Relaxed structures: Fm-3m CsF(100) on I4/mmm K2UO4(001)

1 cell of CsF(100) on 1 of K2UO4(001), with [01-1] along [010]; the film is strained by +2.5% and +2.5% in the plane and −0.8% along its normal. The learned potential PET-MAD placed the film on the substrate, for up to three pairs of terminations. DFT then relaxed up to 6 Å on each side of the interface, with the rest of the substrate held and the rest of the film rigid, and the same atoms of each slab alone.

The interface (7 Cs, 7 F, 6 K, 12 O and 3 U atoms), relaxed in r2SCAN+rVV10:
35
Lattice="4.3129 0 0 0 4.3129 0 0 0 51.2" pbc="T T F"
O 4.308 0.007 6.843
K 2.154 2.157 6.792
O 2.152 0.001 8.747
U 4.309 0.004 8.76
O 4.304 2.16 8.753
O 4.309 0.005 10.69
K 2.156 2.163 10.756
K 0 0 13.308
O 2.156 2.156 13.367
O 2.156 0 15.303
O 0 2.156 15.303
U 2.156 2.156 15.303
O 2.156 2.156 17.239
K 0 0 17.298
K 2.148 2.151 19.89
O 4.302 4.307 19.943
O 4.302 2.15 21.881
O 2.146 4.307 21.881
U 4.302 4.306 21.874
O 4.303 4.307 23.803
K 2.141 2.146 23.92
F 2.127 2.132 26.575
Cs 4.282 4.285 26.704
Cs 2.125 2.118 29.592
F 4.282 4.274 29.633
F 2.124 2.107 32.548
Cs 4.281 4.263 32.548
Cs 2.124 2.107 35.498
F 4.281 4.263 35.498
F 2.124 2.107 38.449
Cs 4.281 4.263 38.449
Cs 2.133 2.116 41.407
F 4.273 4.267 41.461
F 2.119 2.105 44.286
Cs 4.279 4.264 44.38

The strained slab of Fm-3m CsF(100) alone (7 Cs and 7 F atoms), relaxed in r2SCAN+rVV10:
14
Lattice="4.3129 0 0 0 4.3129 0 0 0 32" pbc="T T F"
Cs 4.252 4.256 7.11
F 2.097 2.089 7.207
F 4.234 4.275 10.028
Cs 2.088 2.123 10.089
F 2.112 2.097 13.058
Cs 4.269 4.253 13.058
Cs 2.112 2.097 16.008
F 4.269 4.253 16.008
F 2.112 2.097 18.959
Cs 4.269 4.253 18.959
Cs 2.122 2.106 21.917
F 4.261 4.257 21.971
F 2.108 2.095 24.796
Cs 4.267 4.254 24.89
